Relaxed structures from a DFT study of interstitial H near the interface of amorphous HfO2 on amorphous In3GaZn2O8

They can include metastable forms and reference structures, such as a clean host or a free molecule. Learned potentials proposed many of the starting structures, and made any amorphous part.

A periodic cell (Ga20HHf80In60O320Zn40, charge -1), relaxed in HSE06:
521
Lattice="11 11 0 -11 11 0 0 0 26.6804" pbc="T T T"
O 4.341 5.79 0.323
In 1.714 9.246 0.261
O 4.342 16.784 0.324
In 1.721 20.242 0.264
O -5.957 11.033 0.531
O 5.042 11.038 0.532
O -7.519 8.29 0.716
O 3.474 8.293 0.715
Ga 0.832 4.08 0.751
Ga 0.832 15.075 0.756
O -0.491 5.4 0.921
O -0.491 16.394 0.919
In -1.36 1.83 0.953
In -1.358 12.822 0.96
O 0.404 7.791 1.115
Zn -5.933 12.89 1.11
Zn 5.069 12.894 1.113
O 0.412 18.783 1.114
O -3.967 5.314 1.427
Zn -4.099 7.4 1.422
Zn 6.903 7.399 1.419
O -3.965 16.312 1.428
O -3.573 9.677 1.468
O 7.43 9.679 1.467
O -2.146 7.36 1.562
O -2.143 18.36 1.565
In -1.394 9.401 1.795
In -1.391 20.403 1.791
O 0.602 2.591 1.909
O 0.693 10.22 1.894
In -9.098 11.944 1.928
In 1.908 11.944 1.926
O 0.604 13.587 1.916
O 0.697 21.215 1.893
O 1.939 5.071 1.964
In -6.15 9.524 1.959
In 4.849 9.526 1.954
O 1.943 16.067 1.966
In 3.657 6.534 2.103
In 3.665 17.53 2.105
Zn -3.786 11.417 2.306
Zn 7.215 11.421 2.303
In -2.104 5.282 2.357
Ga 0.728 6.464 2.398
O -7.442 13.157 2.435
O 3.562 13.156 2.44
Zn -5.059 15.136 2.443
Zn 5.943 15.14 2.447
In -2.1 16.274 2.356
Ga 0.735 17.461 2.401
O -1.769 11.415 2.491
O 9.235 11.419 2.481
O -4.553 13.29 2.519
O 6.452 13.295 2.513
O -1.825 3.219 2.771
O -5.62 7.632 2.761
O 5.376 7.633 2.751
O -1.825 14.212 2.776
O -7.894 10.412 2.921
O 3.106 10.412 2.92
Zn 3.023 3.825 3.272
O 2.112 7.37 3.258
Zn 3.025 14.825 3.275
O 2.12 18.367 3.258
O 4.604 5.044 3.435
O 4.608 16.043 3.444
O -5.238 10.71 3.549
O 5.76 10.714 3.544
O -0.512 5.988 3.657
In 1.514 9.26 3.689
O -0.509 16.989 3.654
In 1.52 20.255 3.692
Zn -6.798 11.847 3.848
O -0.76 9.102 3.885
Zn 4.196 11.843 3.858
O -0.755 20.107 3.881
In 0 3.355 4.006
Zn -3.232 13.442 3.984
Zn 7.769 13.452 3.978
In 0.004 14.342 4.013
O -3.111 5.633 4.247
O -3.107 16.631 4.241
O 0.646 1.286 4.309
O 0.643 12.277 4.325
In -1.078 11.116 4.541
In 9.925 11.124 4.525
In -5.243 6.584 4.677
In 5.753 6.589 4.659
In -1.778 7.394 4.685
In -1.782 18.395 4.666
O 1.844 4.003 4.755
O 1.847 15 4.756
O -3.735 8.106 4.87
O 7.262 8.109 4.85
O 7.993 11.687 4.942
O -3.009 11.68 4.959
In -4.391 9.942 5.329
In 6.613 9.945 5.319
O -7.551 12.312 5.503
O 3.447 12.308 5.516
O -1.206 3.679 5.639
O -1.2 14.682 5.642
O 3.81 6.913 5.656
O -9.18 9.275 5.74
O 1.819 9.306 5.735
O -3.937 14.099 5.693
O 7.058 14.102 5.688
O 3.813 17.898 5.673
Ga -2.918 4.661 5.864
Ga -2.913 15.658 5.857
In 2.587 5.27 6.223
In 2.593 16.25 6.235
O -6.29 9.705 6.312
O 4.721 9.709 6.309
In -9.492 12.111 6.254
In 1.507 12.086 6.27
O -4.688 16.528 6.346
O -4.683 5.526 6.371
Ga -7.671 8.458 6.516
Ga 3.328 8.475 6.5
O -0.376 11.003 6.544
O 10.632 11.011 6.526
O -1.122 18.906 6.549
O -1.101 7.9 6.564
Ga -6.765 11.4 6.915
Ga 4.236 11.397 6.926
Zn -5.499 14.599 6.876
Zn 5.504 14.6 6.888
Zn 0.308 9.149 6.998
In -3.402 12.421 6.981
In 7.603 12.425 6.96
Zn 0.294 20.15 6.976
O -3.608 10.356 7.217
O 7.422 10.36 7.197
O -5.462 12.575 7.396
O 5.546 12.568 7.402
O 3.831 4.273 7.485
O -2.184 5.299 7.457
O 1.003 5.505 7.485
O 3.831 15.258 7.508
O -2.195 16.293 7.457
O 1.009 16.493 7.491
In -0.437 3.96 7.671
In -0.436 14.95 7.677
O 0.834 2.238 7.912
O -8.295 11.267 7.896
O 2.712 11.251 7.914
O 0.839 13.228 7.925
Ga -1.868 18.026 7.94
Ga -1.847 7.028 7.962
O -1.929 2.293 8.065
O -1.926 13.296 8.066
Zn -4.613 6.039 8.21
O 2.793 8.104 8.22
Zn -4.656 17.058 8.169
O 2.815 19.091 8.251
In -0.722 11.557 8.586
In 10.287 11.555 8.567
O -3.452 7.537 8.749
O 7.523 7.55 8.73
O -4.672 15.09 8.801
O 6.337 15.055 8.808
O 0.444 9.739 8.886
O 0.465 20.742 8.859
Zn 1.468 6.706 8.987
Zn 1.459 17.701 8.989
In -4.005 9.606 9.089
In 7.022 9.655 9.084
O -0.601 7.012 9.325
O -0.61 17.997 9.285
Zn -5.595 12.31 9.423
Zn 5.411 12.315 9.424
Zn -8.888 12.925 9.352
Zn 2.112 12.918 9.374
In 4.304 4.457 9.539
In -8.395 9.776 9.517
In 2.587 9.751 9.542
O -6.022 10.388 9.567
O 5.013 10.38 9.567
In 4.311 15.451 9.559
O -2.006 10.035 9.733
O 9.03 10.024 9.726
O 7.284 12.231 9.712
O -3.728 12.29 9.718
In -2.979 3.342 9.751
O -0.981 4.225 9.787
O 5.254 6.424 9.825
In -2.987 14.362 9.755
O -0.974 15.212 9.797
O -5.703 6.379 9.862
O -7.035 13.45 9.867
O 3.973 13.445 9.898
O 2.659 5.619 10.234
Ga -0.54 8.795 10.291
O 2.658 16.639 10.252
Ga -0.509 19.776 10.258
O -0.591 1.181 10.515
O -0.599 12.179 10.537
O 1.401 7.995 10.682
O -8.709 11.434 10.725
O 2.31 11.43 10.735
O 1.298 18.999 10.703
Ga -1.21 5.899 10.812
Ga -1.216 16.881 10.778
In 6.991 7.046 10.985
In -3.978 7.044 11.122
In 3.755 7.168 11.133
O -4.444 9.025 11.116
In 3.783 18.175 11.097
O 1.641 2.943 11.177
O -2.991 5.249 11.179
O 6.648 9.069 11.157
In -2.513 11.574 11.245
In 8.508 11.562 11.246
O 1.622 13.942 11.191
O -3.01 16.255 11.16
O -1.851 18.645 11.323
O -1.828 7.668 11.391
O -7.473 9.129 11.536
Ga -5.876 10.118 11.549
Ga 5.163 10.122 11.533
In -0.402 3.009 11.574
O 3.584 9.141 11.556
In -0.406 13.993 11.627
O -2.503 2.683 11.765
Zn -10.255 11.364 11.844
O -2.495 13.702 11.78
Zn 0.757 11.357 11.852
In -7.473 12.914 11.908
In 3.544 12.899 11.937
O -0.157 9.641 12.033
O 4.047 4.053 12.101
In 2.033 4.766 12.094
O 4.019 15.041 12.12
In 2.012 15.766 12.106
O -0.204 20.668 12.078
O -0.132 5.156 12.164
O -5.637 11.886 12.2
O 5.424 11.872 12.219
O -0.146 16.218 12.166
O 5.416 6.74 12.541
O -5.671 6.735 12.553
In 1.345 8.29 12.763
In 1.32 19.302 12.777
Zn -2.965 4.191 12.912
O -3.115 10.69 12.95
Zn -2.97 15.2 12.915
O 8.061 10.688 13.025
O 2.65 6.577 13.141
In -1.881 19.781 13.082
O -0.173 1.506 13.155
In -1.829 8.79 13.24
O -0.201 12.427 13.193
O 2.552 17.566 13.199
Ga 4.963 5.093 13.269
Ga 4.945 16.079 13.277
O -8.391 11.979 13.554
O 2.605 11.996 13.566
O -5.811 9.846 13.654
O 5.211 9.856 13.694
O -0.207 7.348 13.793
O -4.62 15.098 13.819
O 6.372 15.084 13.794
O 1.28 3.9 13.945
O -3.319 7.506 13.904
O 1.196 14.919 13.936
O -0.306 18.485 13.858
Zn -5.125 8.048 13.977
Zn 5.868 8.041 13.979
O 7.728 7.751 14.114
Hf -4.646 11.444 14.165
Hf 6.369 11.41 14.209
Zn -7.622 10.348 14.326
Zn 3.364 10.373 14.332
O -1.822 4.56 14.428
Hf -0.014 5.502 14.383
O -1.825 15.622 14.422
Hf -0.028 16.572 14.37
O 2.233 8.761 14.648
Hf 1.207 2.006 14.684
Zn -1.172 11.373 14.669
Zn 9.797 11.741 14.694
Hf 1.134 13.006 14.715
O 2.224 19.761 14.656
H -1.36 9.616 14.771
O 4.311 5.308 15.006
O 4.311 16.289 15.02
O -5.802 12.95 15.115
O 5.215 12.918 15.099
Hf 3.135 6.999 15.344
O -2.947 11.664 15.318
Hf 3.128 17.986 15.339
O -10.502 10.951 15.398
O 8.09 11.463 15.382
Zn -2.739 6.679 15.506
O 0.625 11.045 15.505
Zn -2.713 17.712 15.575
O -0.536 2.453 15.659
O -6.109 7.976 15.666
O 4.897 7.975 15.68
O -0.555 13.473 15.687
O 1.506 5.888 15.829
Hf -5.199 14.919 15.792
Hf 5.82 14.891 15.769
O 1.488 16.901 15.83
O -0.996 5.941 16.246
O -5.1 10.766 16.166
O 5.909 10.781 16.21
O -8.535 13.355 16.236
O 2.479 13.372 16.23
O -7.863 10.707 16.284
O 3.191 10.676 16.313
O -0.987 16.956 16.256
Hf -1.746 3.852 16.446
O -4.049 5.439 16.389
O 7.48 13.803 16.396
Hf -1.74 14.869 16.43
O -4.081 16.491 16.397
O -3.548 13.879 16.465
Hf -9.617 9.733 16.672
Hf 1.426 9.731 16.715
Hf -6.654 12.21 16.84
Hf 4.35 12.217 16.85
O -3.347 7.948 17.005
O 7.647 7.954 17.071
Hf -5.179 8.943 17.183
Hf 5.815 8.939 17.203
O 2.509 7.82 17.272
Hf 7.781 11.911 17.311
Hf -3.217 11.951 17.266
O 2.492 18.829 17.267
O -0.175 8.293 17.38
O -6.381 14.419 17.356
O 4.674 14.402 17.35
O -0.196 19.296 17.385
O 0.152 4.119 17.602
Hf 0.644 6.405 17.628
O -1.534 10.707 17.631
O 0.145 15.138 17.618
Hf 0.646 17.415 17.642
O 9.473 10.695 17.669
Hf 2.044 3.323 17.906
Hf 2.022 14.319 17.899
O -1.741 2.091 18.234
O -2.357 4.663 18.224
O -1.75 13.095 18.243
O -2.352 15.686 18.223
Hf -3.914 6.029 18.339
Hf -1.949 8.823 18.299
O -5.053 12.28 18.312
O 5.946 12.278 18.336
Hf -1.952 19.818 18.346
O -5.673 7.4 18.425
O 5.323 7.404 18.448
Hf -3.912 17.031 18.356
O -6.496 9.901 18.52
O 4.509 9.899 18.548
O -3.774 10.021 18.509
O 7.229 10.033 18.539
O -9.701 10.679 18.472
O 1.312 10.667 18.504
O 2.185 5.192 18.716
O -7.628 12.885 18.681
O 3.369 12.902 18.686
O 2.193 16.188 18.715
O 0.914 2.146 19.124
O 0.902 13.137 19.115
Hf -0.501 0.579 19.219
Hf -0.517 11.582 19.211
O -5.012 15.81 19.331
O 5.996 15.821 19.336
Hf -0.935 3.688 19.431
Hf -7.365 8.154 19.384
Hf 3.64 8.155 19.408
Hf -5.754 14 19.442
Hf 5.248 14.007 19.445
Hf -0.948 14.692 19.428
O -0.303 5.892 19.505
O -2.639 7.209 19.471
O -0.303 16.899 19.517
O -2.643 18.207 19.508
O 1.527 7.742 19.77
O 1.521 18.735 19.76
O -0.973 9.508 19.966
Hf -5.09 10.705 20.013
Hf 5.901 10.708 20.037
O -0.97 20.505 20
Hf -8.493 11.683 20.088
Hf 2.5 11.692 20.093
O -4.17 13.445 20.514
O 6.831 13.453 20.518
Hf 1.538 5.798 20.631
Hf 1.541 16.792 20.63
O -1.156 1.953 20.698
O -2.268 4.512 20.738
O 3.641 6.561 20.661
O -8.271 9.724 20.744
O -6.474 12.039 20.725
O 4.52 12.049 20.734
O -1.166 12.953 20.696
O -2.277 15.514 20.74
O 3.642 17.573 20.656
O 2.727 9.736 20.761
O -5.919 9.04 20.901
O 5.076 9.037 20.924
O 0.499 4.004 21.033
O -10.351 11.2 21
O 0.636 11.207 21
O 0.493 15.002 21.031
Hf -1.693 6.361 21.12
Hf -1.687 17.355 21.139
Hf 0.711 9.097 21.181
O -6.688 14.693 21.156
O 4.305 14.7 21.153
Hf 0.718 20.088 21.189
O -3.675 10.646 21.38
O 7.321 10.648 21.399
O -8.687 12.933 21.718
O 2.303 12.939 21.723
O 0.107 6.994 21.88
O 0.117 17.995 21.889
Hf -3.511 14.496 21.993
Hf 7.493 14.502 21.996
Hf 0.331 2.16 22.069
O -2.953 7.619 22.09
Hf 0.318 13.16 22.07
O -2.947 18.617 22.106
Hf 4.398 5.497 22.234
Hf 4.399 16.501 22.227
O -4.584 5.22 22.39
O -4.583 16.219 22.394
O 2.262 5.646 22.535
O 2.267 16.647 22.533
Hf -7.086 9.15 22.589
Hf 3.901 9.156 22.603
Hf -2.786 9.532 22.658
Hf 8.219 9.53 22.668
Hf -6.838 13.152 22.651
Hf 4.158 13.16 22.652
O 1.962 8.574 22.824
O -0.773 9.416 22.788
O 1.975 19.574 22.824
O -0.766 20.413 22.799
O -2.137 5.374 23.077
O -6.784 11.043 23.122
O 4.21 11.051 23.128
O -2.133 16.372 23.084
O -2.104 2.626 23.277
O -6.195 7.383 23.271
O 4.791 7.383 23.28
O -4.8 13.367 23.263
O 6.198 13.371 23.263
O -2.102 13.625 23.275
O 4.041 4.054 23.641
O 4.042 15.059 23.638
O 0.606 0.688 23.719
O 0.603 11.687 23.719
O 0.427 3.257 23.814
Hf -3.726 6.594 23.796
Hf 1.352 6.877 23.815
O 0.425 14.257 23.817
Hf -3.723 17.591 23.802
Hf 1.356 17.878 23.816
O -2.378 10.919 24.245
O -3.709 8.653 24.262
O 7.292 8.651 24.27
O 8.625 10.919 24.252
Hf -1.279 4.225 24.545
O -7.786 12.83 24.562
O 3.213 12.84 24.566
Hf -1.277 15.223 24.551
Hf -0.481 10.258 24.681
Hf -3.455 12.709 24.671
Hf 7.543 12.711 24.67
Hf -0.477 21.26 24.686
O -7.243 9.212 24.848
O -0.06 5.92 24.908
O 3.751 9.22 24.852
O -4.856 11.204 24.945
O 6.144 11.202 24.944
O -0.057 16.921 24.909
O -5.233 5.816 25.001
O 5.765 5.816 25.003
O 2.813 6.32 25.043
O 2.818 17.318 25.041
O 0.591 8.517 25.238
O 0.598 19.518 25.239
Hf 1.174 1.914 25.254
Hf -6.866 11.126 25.266
Hf 4.134 11.134 25.268
Hf 1.171 12.912 25.255
O -2.959 3.517 25.48
O -2.577 6.257 25.481
O -2.96 14.515 25.48
O -2.575 17.253 25.486
Hf 3.852 4.352 25.606
Hf -6.501 7.403 25.586
Hf 4.495 7.406 25.585
Hf 3.85 15.347 25.603
Hf -3.694 9.902 26.074
Hf 7.308 9.904 26.074
O -0.146 0.587 26.189
O -0.403 3.135 26.206
O -1.695 9.161 26.215
O -0.148 11.58 26.188
O -0.404 14.128 26.211
O -1.69 20.16 26.218
O 2.165 3.524 26.277
Zn -4.236 4.696 26.304
O 2.163 14.523 26.279
Zn -4.235 15.695 26.305
Hf -0.969 7.12 26.36
O -5.734 14.204 26.415
O 5.267 14.201 26.408
Hf -0.965 18.118 26.363
O -8.618 11.297 26.505
O 2.38 11.302 26.506
O -4.948 8.314 26.553
O 6.047 8.319 26.556
O -3.038 11.971 26.626
O 7.96 11.974 26.626
